Relaxed structures from a DFT study of interstitial H in amorphous In-Ga-Zn oxide (In:Ga:Zn = 2:1:3)

They can include metastable forms and reference structures, such as a clean host or a free molecule. Learned potentials proposed many of the starting structures, and made any amorphous part.

A periodic cell (Ga12HIn24O90Zn36, charge -1), relaxed in r2SCAN:
163
Lattice="12.6329 0 0 0 12.6329 0 0 0 12.6329" pbc="T T T"
Ga 8.895 4.398 0.063
Zn 8.486 9.42 0.104
In 6.44 11.982 0.095
Zn 11.018 7.144 0.377
In 1.749 8.506 0.356
O 3.494 2.081 0.495
Ga 0.631 5.136 0.505
Zn 4.007 5.712 0.453
Zn 11.379 9.988 0.458
Zn 1.518 1.824 0.589
O 8.467 11.28 0.632
O 1.625 10.822 0.656
O 2.029 6.355 0.788
O 5.346 7.02 0.794
Zn 10.756 0.722 0.91
O 12.139 2.026 0.911
O 5.64 10.212 1.043
O 12.417 8.47 1.206
O 6.236 1.006 1.302
H 3.482 4.44 1.306
Zn 3.599 10.82 1.267
O 11.193 11.567 1.615
O 9.268 4.004 1.844
O 5.834 3.811 1.926
O 8.026 8.681 1.923
In 7.682 2.435 1.977
In 8.338 6.645 2.026
O 2.963 8.988 2.052
Zn 0.534 11.709 2.124
O 0.184 4.473 2.198
O 10.459 6.466 2.227
O 9.301 0.979 2.291
Zn 3.894 2.923 2.332
Zn 4.558 7.949 2.296
Ga 9.207 11.7 2.277
O 1.457 0.814 2.389
Ga 6.722 9.809 2.522
Zn 2.255 5.663 2.743
Zn 0.447 2.498 2.866
Zn 11.858 7.702 2.926
O 3.97 11.622 3.04
Zn 5.705 0.134 3.105
O 7.271 11.474 3.094
In 10.943 4.556 3.268
Ga 5.566 5.114 3.259
O 4.197 6.357 3.322
Zn 1.635 8.962 3.509
O 4.581 1.642 3.618
O 2.841 4.027 3.552
O 7.268 5.851 3.554
O 1.073 7.068 3.576
O 5.519 9.041 3.716
O 0.82 10.666 3.731
In 2.825 0.592 4.046
O 7.573 2.403 4.044
O 11.502 2.378 4.016
O 9.762 11.243 3.953
In 9.568 1.745 4.373
O 11.227 8.629 4.392
In 4.058 10.347 4.706
In 11.615 10.667 4.732
O 1.574 2.19 4.75
O 9.66 4.102 4.97
O 5.563 4.379 4.976
O 12.011 5.276 5.056
Zn 3.787 6.984 5.096
In 7.659 4.29 5.174
O 2.787 8.717 5.206
In 7.984 11.494 5.165
Zn 5.736 2.055 5.308
Ga 0.777 6.375 5.279
O 6.097 12.541 5.343
Ga 2.687 3.672 5.38
O 7.979 9.425 5.445
Zn 6.368 8.529 5.503
Zn 9.671 8.616 5.467
O 2.49 5.67 5.766
O 3.178 11.988 5.776
O 9.184 0.426 5.908
In 12.627 1.729 5.921
O 12.275 12.326 5.931
O 3.997 2.564 6.132
O 5.27 7.208 6.328
O 5.123 9.917 6.513
O 10.756 10.069 6.648
O 7.172 2.599 6.733
In 10.681 4.992 6.685
Zn 5.478 5.313 6.71
O 0.537 7.52 6.684
O 10.018 7.068 6.756
Zn 1.474 11.873 6.835
Ga 2.002 8.62 6.93
O 11.613 3.057 7.037
O 7.465 5.474 7.025
In 5.125 11.913 7.131
O 1.891 3.797 7.333
Zn 11.507 8.373 7.332
Zn 10.965 11.856 7.424
Zn 8.177 0.95 7.515
O 1.446 1.017 7.607
O 1.344 10.144 7.559
Zn 8.408 7.08 7.823
Zn 2.693 5.56 7.886
In 3.233 2.178 7.969
O 3.064 7.712 8.153
In 5.089 8.394 8.174
O 7.01 12.064 8.15
O 9.559 4.017 8.35
O 4.529 4.671 8.273
Zn 0.319 3.784 8.401
In 7.486 3.816 8.407
O 9.897 0.509 8.537
Zn 10.534 2.297 8.495
O 4.609 0.623 8.63
O 7.171 8.372 8.573
O 11.884 5.398 8.78
O 12.225 11.882 9.042
O 11.887 8.491 9.241
Zn 0.475 10.086 9.335
Zn 0.722 0.858 9.423
O 7.644 1.963 9.437
O 5.02 10.196 9.359
In 7.29 10.331 9.548
Ga 6.258 0.682 9.634
O 12.179 2.451 9.656
O 9.29 6.901 9.738
Zn 10.198 5.176 9.824
O 2.112 5.71 9.819
O 9.351 10.345 9.846
O 2.627 2.367 9.918
Ga 5.084 5.248 9.923
O 6.92 5.007 10.06
In 0.199 6.73 10.08
O 5.049 7.09 10.058
Zn 10.201 8.66 10.212
O 2.087 10.995 10.248
Zn 3.06 7.542 10.28
In 10.504 11.995 10.311
In 7.428 6.974 10.703
Ga 3.793 10.469 10.702
Zn 2.467 4.058 10.809
O 7.018 12.042 10.786
O 5.391 1.645 11.005
O 1.326 8.205 10.967
Zn 8.659 2.036 11.059
In 3.444 0.966 11.245
O 9.99 3.862 11.303
O 7.138 8.918 11.4
O 1.273 0.694 11.525
O 4.357 4.529 11.466
O 11.954 10.925 11.504
O 10.223 1.027 11.614
In 11.791 2.749 11.639
O 3.673 8.937 11.746
Ga 1.036 11.511 11.694
O 12.03 5.904 11.959
O 4.212 11.768 12.009
O 1.094 3.663 12.127
O 10.164 8.654 12.207
Zn 5.471 8.616 12.358
O 7.64 3.003 12.478
In 5.45 2.954 12.573
O 8.318 6.132 12.601

A periodic cell (Ga12HIn24O90Zn36, charge -1), relaxed in HSE06:
163
Lattice="12.6329 0 0 0 12.6329 0 0 0 12.6329" pbc="T T T"
O 8.324 6.108 0.028
Ga 8.911 4.379 0.105
Zn 8.473 9.37 0.085
In 6.417 11.992 0.084
Zn 4.016 5.711 0.443
Zn 11.038 7.136 0.388
In 1.763 8.469 0.374
Zn 11.406 9.953 0.409
O 3.5 2.083 0.515
Ga 0.615 5.107 0.547
Zn 1.521 1.8 0.588
O 8.42 11.227 0.594
O 1.616 10.809 0.653
Zn 10.777 0.639 0.789
O 2.022 6.311 0.837
O 5.324 7.04 0.774
O 12.143 1.965 0.872
O 5.641 10.223 1.035
O 12.439 8.456 1.197
O 6.263 0.983 1.331
H 3.559 4.437 1.336
Zn 3.596 10.801 1.259
O 11.166 11.509 1.58
O 9.282 3.995 1.865
O 8.01 8.661 1.908
In 7.718 2.433 2.005
O 5.866 3.764 1.96
O 2.963 8.967 2.048
O 9.297 0.948 2.101
In 8.387 6.648 2.088
Zn 0.527 11.674 2.119
O 0.115 4.413 2.207
O 10.484 6.458 2.222
Ga 9.186 11.685 2.192
Zn 4.573 7.934 2.31
O 1.421 0.803 2.405
Zn 3.906 2.932 2.369
Ga 6.725 9.804 2.507
Zn 2.288 5.677 2.773
Zn 0.332 2.441 2.857
Zn 11.858 7.713 2.939
O 3.957 11.628 3.034
Zn 5.693 0.13 3.098
O 7.309 11.45 3.101
In 10.918 4.556 3.322
Ga 5.61 5.096 3.278
O 4.237 6.34 3.344
O 7.272 5.847 3.543
Zn 1.651 8.968 3.517
O 4.572 1.634 3.649
O 2.844 4.04 3.585
O 1.056 7.079 3.598
O 5.516 9.064 3.708
O 0.78 10.648 3.737
O 9.818 11.632 3.936
In 2.804 0.604 4.039
O 7.819 2.309 4.062
O 11.4 2.369 4.063
In 9.672 1.271 4.232
O 10.998 8.783 4.178
In 4.068 10.378 4.704
In 11.576 10.7 4.707
O 1.544 2.189 4.751
O 5.654 4.299 4.967
O 9.653 4.577 4.973
O 12.125 5.203 5.116
Zn 3.813 7.007 5.105
In 7.735 4.159 5.194
O 2.811 8.741 5.196
In 7.925 11.487 5.188
Ga 0.822 6.366 5.302
O 6.062 12.534 5.348
Zn 5.684 2.056 5.357
Ga 2.652 3.67 5.397
O 7.993 9.45 5.354
Zn 6.374 8.563 5.507
Zn 9.672 8.593 5.517
O 2.528 5.692 5.793
O 3.15 12.003 5.751
In 12.612 1.784 5.943
O 12.229 12.388 5.89
O 9.151 0.319 6.014
O 3.962 2.578 6.158
O 5.298 7.214 6.325
O 5.113 9.939 6.498
O 0.533 7.589 6.624
O 10.779 10.082 6.61
O 7.167 2.596 6.746
In 10.712 5.067 6.704
Zn 5.534 5.31 6.675
O 10.04 7.135 6.829
Zn 1.43 11.896 6.788
Ga 2.015 8.649 6.915
O 11.594 3.094 7.051
O 7.48 5.448 7.053
In 5.109 11.908 7.152
O 1.879 3.8 7.324
Zn 11.531 8.414 7.374
Zn 10.887 11.914 7.363
O 1.341 10.17 7.526
O 1.42 1.025 7.612
Zn 8.151 0.958 7.553
Zn 2.733 5.549 7.888
Zn 8.378 7.063 7.856
In 3.197 2.164 7.975
O 3.068 7.748 8.142
In 5.095 8.392 8.17
O 6.979 12.067 8.164
O 4.561 4.699 8.257
Zn 0.309 3.815 8.402
In 7.498 3.822 8.422
O 9.56 4.039 8.37
O 7.168 8.468 8.439
Zn 10.544 2.33 8.517
O 4.597 0.63 8.628
O 9.884 0.555 8.563
O 11.881 5.431 8.799
O 12.188 11.893 8.996
O 11.911 8.499 9.278
Zn 0.458 10.129 9.287
O 4.999 10.193 9.345
Zn 0.689 0.849 9.423
O 7.604 1.973 9.451
In 7.283 10.317 9.526
Ga 6.237 0.669 9.646
O 12.199 2.475 9.673
Zn 10.193 5.186 9.838
O 2.11 5.695 9.801
O 9.249 6.903 9.762
O 9.341 10.349 9.833
O 2.673 2.382 9.93
Ga 5.088 5.255 9.915
O 5.052 7.091 10.041
O 6.917 4.999 10.084
In 0.214 6.721 10.11
Zn 10.19 8.662 10.203
O 2.062 10.957 10.24
Zn 3.071 7.544 10.264
In 10.495 11.992 10.271
Ga 3.779 10.474 10.686
Zn 2.47 4.062 10.829
In 7.456 6.894 10.822
O 6.976 12.003 10.779
O 1.354 8.139 11.015
O 5.413 1.607 11.065
Zn 8.639 2.044 11.068
In 3.455 0.986 11.266
O 10 3.872 11.332
O 7.138 8.858 11.368
O 1.308 0.675 11.506
O 10.221 1.026 11.549
O 4.375 4.525 11.464
O 11.95 10.968 11.49
In 11.792 2.765 11.643
O 3.67 8.955 11.738
Ga 1.048 11.498 11.689
O 12.046 5.888 11.975
O 4.185 11.77 11.993
O 1.091 3.657 12.146
O 10.168 8.63 12.196
Zn 5.463 8.629 12.338
O 7.642 3.003 12.5
In 5.458 2.954 12.601

A periodic cell (Ga12HIn24O90Zn36, charge -1), relaxed in r2SCAN:
163
Lattice="12.6329 0 0 0 12.6329 0 0 0 12.6329" pbc="T T T"
O 7.909 3.104 0.016
Zn 8.46 9.387 0
In 6.471 12.006 0.063
H 6.129 6.538 0.161
Ga 9.328 4.434 0.4
Zn 3.911 5.666 0.41
In 1.723 8.445 0.424
Zn 11.374 9.89 0.412
Ga 0.608 5.037 0.53
O 3.164 2.041 0.647
Zn 10.989 7.074 0.572
O 5.019 7.229 0.648
O 1.657 10.841 0.624
O 8.427 11.182 0.733
Zn 1.418 1.389 0.758
O 2.091 6.162 0.86
Zn 10.765 0.58 1.007
O 12.173 1.881 0.988
O 5.575 10.302 1.037
O 12.416 8.438 1.33
Zn 3.56 10.826 1.304
O 5.186 4.285 1.37
O 6.353 0.859 1.476
O 11.173 11.399 1.647
In 8.281 6.453 1.701
O 7.854 8.488 1.736
In 7.931 2.144 1.922
Zn 4.248 2.62 2.048
O 9.704 3.529 1.985
O 2.884 8.997 2.064
Zn 0.487 11.501 2.181
O 0.325 4.394 2.272
Zn 4.518 8.005 2.308
O 10.498 6.405 2.439
Ga 6.729 9.751 2.447
Ga 9.229 11.489 2.429
O 9.419 0.743 2.492
O 1.338 0.598 2.593
Zn 2.164 5.554 2.808
Zn 0.373 2.36 2.884
Ga 5.226 5.038 3.15
Zn 11.825 7.685 3.078
O 3.993 11.616 3.054
Zn 5.821 0.01 3.243
O 7.074 5.646 3.201
O 7.36 11.278 3.242
O 3.327 4.044 3.273
O 4.063 6.471 3.317
In 11.04 4.496 3.396
O 4.678 1.61 3.618
Zn 1.6 8.861 3.566
O 1.068 6.971 3.658
O 5.5 9.041 3.669
O 0.846 10.575 3.821
O 7.596 2.448 3.955
In 2.884 0.597 4.051
O 9.798 10.865 4.058
O 11.564 2.399 4.169
In 9.602 1.799 4.509
O 1.699 2.35 4.633
O 11.502 8.516 4.712
In 4.035 10.348 4.711
O 5.497 4.399 4.917
In 7.607 4.418 4.897
In 11.704 10.659 4.902
O 9.6 4.095 5.043
Ga 3.042 3.639 5.063
Zn 3.716 6.973 5.121
O 12.014 5.18 5.187
O 2.766 8.706 5.242
Zn 5.848 1.955 5.329
Ga 0.769 6.279 5.349
O 6.141 12.519 5.333
Zn 6.334 8.448 5.388
Zn 9.751 8.6 5.424
In 8.031 11.306 5.395
O 8.004 9.194 5.527
O 2.52 5.464 5.677
O 3.202 11.995 5.792
O 9.264 0.336 5.904
O 12.31 12.474 5.932
In 0.218 1.911 6.016
O 4.061 2.514 6.102
O 5.212 7.203 6.314
O 5.189 9.932 6.41
Zn 5.458 5.315 6.657
O 10.715 10.099 6.741
O 7.202 2.429 6.755
In 10.613 4.944 6.77
O 10.051 7.026 6.808
Zn 1.466 11.865 6.765
O 7.442 5.44 6.911
O 0.661 7.306 6.858
Ga 1.938 8.658 6.934
O 11.509 2.994 7.085
In 5.262 11.895 7.202
Zn 11.548 8.349 7.309
O 1.008 10.12 7.342
O 1.676 3.647 7.421
Zn 10.925 11.974 7.373
Zn 8.158 0.835 7.516
O 1.569 0.954 7.634
Zn 8.387 7.095 7.731
O 7.34 11.64 7.689
Zn 2.436 5.404 7.757
In 3.261 2.237 7.946
O 4.328 4.672 8.088
In 5.087 8.525 8.063
O 3.063 8.087 8.235
In 7.457 3.778 8.3
O 9.511 4.01 8.448
Zn 10.455 2.245 8.534
Zn 0.172 3.738 8.541
O 9.801 0.471 8.608
O 4.909 0.811 8.595
O 7.155 8.351 8.55
O 11.807 5.36 8.931
O 12.162 11.905 9.019
Zn 0.353 10.124 9.233
O 5.046 10.434 9.161
O 11.867 8.456 9.261
Zn 0.78 0.777 9.41
In 7.344 10.413 9.465
O 7.72 2.061 9.557
O 12.13 2.288 9.664
Ga 4.787 5.352 9.703
O 2.107 5.804 9.665
O 9.145 6.837 9.801
Ga 6.224 1.03 9.904
O 2.736 2.414 9.916
O 6.603 4.844 9.926
O 5.003 7.165 9.879
Zn 10.121 5.149 9.956
O 9.336 10.291 10.035
In 0.173 6.714 10.144
O 2.03 10.998 10.093
Zn 3.009 7.76 10.199
Zn 10.162 8.556 10.239
In 10.505 11.964 10.339
In 7.158 7.072 10.445
Ga 3.805 10.688 10.53
Zn 2.32 4.125 10.679
O 6.993 12.171 10.699
Zn 8.848 2.17 11.109
O 1.309 8.131 11.098
O 5.494 2.025 11.274
O 4.164 4.717 11.339
O 7.05 9.04 11.3
In 3.531 1.27 11.434
O 10.147 3.818 11.434
O 1.257 0.667 11.485
O 11.984 10.86 11.491
O 3.665 9.153 11.554
Ga 1.074 11.466 11.624
O 10.248 0.947 11.713
In 11.898 2.55 11.669
O 4.269 11.966 11.831
O 1.01 3.696 12
In 6.092 3.926 12.001
O 12.054 5.965 12.079
O 6.922 6.029 12.329
O 10.143 8.527 12.252
Zn 5.394 8.832 12.27

A periodic cell (Ga12HIn24O90Zn36, charge -1), relaxed in HSE06:
163
Lattice="12.6329 0 0 0 12.6329 0 0 0 12.6329" pbc="T T T"
O 7.891 3.11 0.026
Zn 8.451 9.366 0.02
H 6.147 6.517 0.144
In 6.474 11.995 0.06
Ga 9.296 4.445 0.417
Zn 3.931 5.68 0.421
In 1.705 8.429 0.443
Zn 11.381 9.899 0.405
Ga 0.615 5.03 0.541
O 3.163 2.058 0.632
Zn 10.993 7.085 0.572
O 1.659 10.832 0.624
Zn 1.414 1.399 0.717
O 5.043 7.232 0.674
O 8.414 11.166 0.741
O 12.169 1.882 0.948
O 2.099 6.144 0.876
Zn 10.764 0.579 0.972
O 5.577 10.303 1.034
O 12.412 8.443 1.336
Zn 3.556 10.8 1.316
O 5.187 4.289 1.393
O 6.369 0.844 1.461
O 11.165 11.409 1.636
In 8.289 6.46 1.742
O 7.845 8.483 1.76
In 7.921 2.14 1.913
O 9.698 3.528 1.984
Zn 4.202 2.65 2.064
O 2.87 8.977 2.059
Zn 0.484 11.508 2.176
O 0.307 4.384 2.271
Zn 4.513 8.003 2.325
O 10.494 6.396 2.437
Ga 6.728 9.764 2.448
Ga 9.23 11.502 2.415
O 9.413 0.752 2.46
O 1.337 0.617 2.568
Zn 2.169 5.565 2.824
Zn 0.348 2.352 2.869
Zn 11.817 7.672 3.082
O 3.982 11.609 3.056
Zn 5.803 0.018 3.228
Ga 5.241 5.043 3.166
O 7.087 5.649 3.226
O 7.353 11.291 3.236
O 3.306 4.047 3.307
O 4.077 6.466 3.335
In 11.03 4.492 3.388
O 4.654 1.605 3.614
Zn 1.601 8.872 3.579
O 1.063 6.978 3.669
O 5.492 9.068 3.669
O 0.806 10.57 3.812
O 7.602 2.446 3.934
In 2.868 0.596 4.031
O 9.794 10.9 4.048
O 11.546 2.389 4.163
In 9.591 1.79 4.471
O 1.682 2.329 4.655
O 11.463 8.524 4.691
In 4.038 10.373 4.727
O 5.516 4.388 4.916
In 7.609 4.393 4.9
In 11.678 10.644 4.89
O 9.597 4.089 5.031
Ga 3.001 3.634 5.09
Zn 3.711 6.979 5.133
O 11.993 5.199 5.173
O 2.774 8.724 5.242
Zn 5.818 1.951 5.344
O 6.123 12.508 5.345
Ga 0.76 6.28 5.354
Zn 6.327 8.482 5.386
In 8.025 11.325 5.362
Zn 9.738 8.596 5.469
O 7.997 9.231 5.512
O 2.503 5.471 5.679
O 3.161 12.006 5.753
O 9.234 0.351 5.865
O 12.293 12.456 5.929
In 0.188 1.877 6
O 4.047 2.535 6.121
O 5.223 7.218 6.311
O 5.165 9.945 6.427
Zn 5.477 5.328 6.646
In 10.599 4.932 6.742
O 10.737 10.077 6.742
O 7.199 2.433 6.751
O 10.052 7.013 6.823
O 0.663 7.327 6.841
Zn 1.459 11.864 6.755
O 7.455 5.422 6.911
Ga 1.952 8.66 6.936
O 11.536 3.009 7.073
In 5.303 11.882 7.226
Zn 11.56 8.327 7.333
O 1.704 3.657 7.441
O 1.039 10.121 7.362
Zn 10.946 11.94 7.387
Zn 8.172 0.829 7.502
O 1.543 0.957 7.637
O 7.355 11.639 7.706
Zn 2.469 5.405 7.777
Zn 8.386 7.063 7.755
In 3.239 2.211 7.943
O 4.349 4.71 8.085
In 5.095 8.522 8.069
O 3.078 8.075 8.227
In 7.469 3.762 8.295
O 9.52 4.008 8.426
Zn 10.484 2.248 8.52
Zn 0.177 3.751 8.528
O 7.157 8.356 8.548
O 9.828 0.475 8.582
O 4.918 0.798 8.586
O 11.819 5.365 8.96
O 12.167 11.898 9.032
Zn 0.366 10.119 9.237
O 5.063 10.425 9.161
O 11.879 8.443 9.287
Zn 0.77 0.78 9.425
O 7.725 2.045 9.546
In 7.354 10.41 9.471
O 12.135 2.304 9.676
Ga 4.817 5.348 9.704
O 2.106 5.804 9.684
O 9.13 6.84 9.803
Ga 6.226 1.023 9.902
O 2.782 2.416 9.919
O 6.617 4.819 9.91
Zn 10.118 5.154 9.936
O 5.026 7.158 9.871
O 9.345 10.309 10.022
O 2.041 10.965 10.103
In 0.186 6.704 10.171
Zn 3.017 7.756 10.2
Zn 10.162 8.568 10.245
In 10.511 11.974 10.331
In 7.155 7.077 10.443
Ga 3.821 10.684 10.526
Zn 2.343 4.118 10.692
O 6.986 12.164 10.704
Zn 8.826 2.182 11.117
O 1.325 8.105 11.128
O 5.505 2.03 11.265
O 4.182 4.731 11.342
O 7.061 9.029 11.3
In 3.552 1.27 11.439
O 10.118 3.843 11.446
O 1.306 0.646 11.467
O 3.688 9.148 11.535
O 11.99 10.89 11.498
Ga 1.093 11.454 11.622
O 10.239 0.957 11.684
In 11.863 2.601 11.663
O 4.285 11.973 11.805
O 0.995 3.705 11.989
In 6.082 3.924 12.002
O 12.065 5.967 12.1
O 6.898 6.006 12.286
O 10.144 8.537 12.256
Zn 5.401 8.821 12.277

A periodic cell (Ga12In24O90Zn36), relaxed in r2SCAN:
162
Lattice="12.6329 0 0 0 12.6329 0 0 0 12.6329" pbc="T T T"
O 8.27 5.994 0.009
Zn 8.485 9.462 0.063
In 6.435 12.023 0.067
Ga 9.078 4.353 0.161
In 1.743 8.463 0.395
Zn 11.39 9.913 0.44
O 3.219 2.122 0.533
Ga 0.649 5.071 0.524
Zn 4.114 5.764 0.462
Zn 10.969 7.114 0.478
O 1.626 10.809 0.645
Zn 1.389 1.658 0.679
O 8.438 11.292 0.685
O 2.191 6.152 0.81
O 5.445 7.108 0.765
Zn 10.77 0.59 0.935
O 12.092 1.972 0.957
O 5.621 10.271 1.046
O 12.423 8.415 1.281
Zn 3.577 10.832 1.276
O 6.252 0.927 1.429
O 5.297 4.202 1.441
O 11.174 11.445 1.645
In 7.835 2.197 1.923
O 9.412 3.818 1.879
O 7.993 8.691 1.899
In 8.156 6.657 2.017
O 2.939 8.969 2.037
Zn 4.152 2.609 2.076
O 0.244 4.458 2.249
Zn 0.509 11.586 2.162
O 10.325 6.445 2.285
Zn 4.597 8.007 2.264
O 9.399 0.864 2.398
Ga 9.205 11.594 2.387
O 1.343 0.707 2.506
Ga 6.714 9.839 2.528
Zn 2.205 5.627 2.788
Zn 0.355 2.439 2.862
Zn 11.773 7.667 2.99
O 3.952 11.628 3.039
Zn 5.749 0.058 3.219
Ga 5.237 5.016 3.203
O 7.33 11.423 3.205
O 3.299 4.058 3.253
In 10.928 4.54 3.309
O 4.095 6.476 3.275
O 7.066 5.618 3.374
Zn 1.595 8.871 3.508
O 4.613 1.623 3.642
O 1.018 6.996 3.592
O 5.49 9.075 3.704
O 0.837 10.589 3.777
In 2.816 0.608 4.045
O 7.542 2.406 3.961
O 11.495 2.431 4.089
O 9.772 11.109 4.054
In 9.561 1.786 4.46
O 11.32 8.564 4.537
O 1.642 2.398 4.628
In 3.97 10.346 4.698
In 11.657 10.653 4.806
O 9.556 4.098 4.996
O 5.414 4.397 4.978
Ga 3.01 3.679 5.067
In 7.534 4.28 5.077
O 11.925 5.276 5.078
Zn 3.738 6.982 5.086
O 2.735 8.684 5.212
Ga 0.756 6.28 5.296
O 6.079 12.527 5.342
Zn 5.751 1.928 5.38
O 7.972 9.332 5.44
In 7.996 11.424 5.354
Zn 6.317 8.54 5.484
Zn 9.686 8.614 5.481
O 2.495 5.497 5.605
O 3.143 12.007 5.766
O 9.211 0.427 5.943
In 0.13 1.853 5.931
O 12.297 12.426 5.913
O 3.985 2.514 6.112
O 5.215 7.214 6.307
O 5.053 9.902 6.468
O 7.157 2.559 6.725
In 10.589 4.969 6.698
Zn 5.434 5.348 6.703
O 10.78 10.077 6.704
O 9.995 7.045 6.809
O 0.587 7.376 6.757
Zn 1.449 11.876 6.818
Ga 1.97 8.599 6.934
O 11.586 3.073 7.044
O 7.404 5.449 7.04
In 5.18 11.86 7.176
Zn 11.523 8.324 7.33
Zn 10.947 11.929 7.382
Zn 8.138 0.892 7.549
O 1.263 10.121 7.508
O 1.487 1.044 7.59
O 1.826 3.868 7.565
Zn 8.357 7.099 7.823
O 7.239 11.742 7.769
Zn 2.599 5.595 7.896
In 3.216 2.281 7.968
In 5.073 8.433 8.139
O 4.484 4.65 8.235
O 3.058 7.706 8.162
In 7.425 3.806 8.396
O 9.5 3.984 8.386
Zn 10.515 2.265 8.461
Zn 0.226 3.803 8.502
O 7.144 8.43 8.466
O 9.844 0.498 8.588
O 4.792 0.739 8.561
O 11.821 5.406 8.896
O 12.21 11.883 9.008
O 11.854 8.459 9.262
Zn 0.41 10.083 9.3
O 4.99 10.294 9.257
Zn 0.741 0.823 9.399
In 7.33 10.34 9.437
O 7.616 1.976 9.474
O 12.142 2.365 9.642
Ga 6.173 0.84 9.79
O 9.144 6.843 9.778
Zn 10.135 5.161 9.85
Ga 4.932 5.321 9.854
O 2.129 5.793 9.877
O 2.722 2.355 9.954
O 5.131 7.124 10.013
O 9.338 10.309 9.952
In 0.168 6.728 10.164
Zn 10.154 8.591 10.23
O 2.055 10.973 10.198
O 6.716 4.796 10.263
Zn 3.026 7.609 10.282
In 10.522 11.952 10.304
Ga 3.786 10.531 10.638
O 6.946 12.057 10.69
Zn 2.357 4.059 10.754
In 7.334 6.899 10.813
Zn 8.788 2.037 10.994
O 1.285 8.213 11.049
O 5.415 1.714 11.225
O 10.047 3.821 11.317
In 3.427 1.067 11.407
O 4.207 4.658 11.44
O 7.144 8.912 11.367
O 1.214 0.669 11.505
O 11.956 10.874 11.496
O 10.246 0.961 11.647
In 11.819 2.631 11.633
O 3.694 8.969 11.659
Ga 1.038 11.474 11.669
O 4.205 11.813 11.964
In 5.839 3.49 12.119
O 1.004 3.652 12.061
O 12.045 5.937 12.072
O 10.141 8.593 12.232
Zn 5.474 8.726 12.335
O 7.803 2.944 12.532
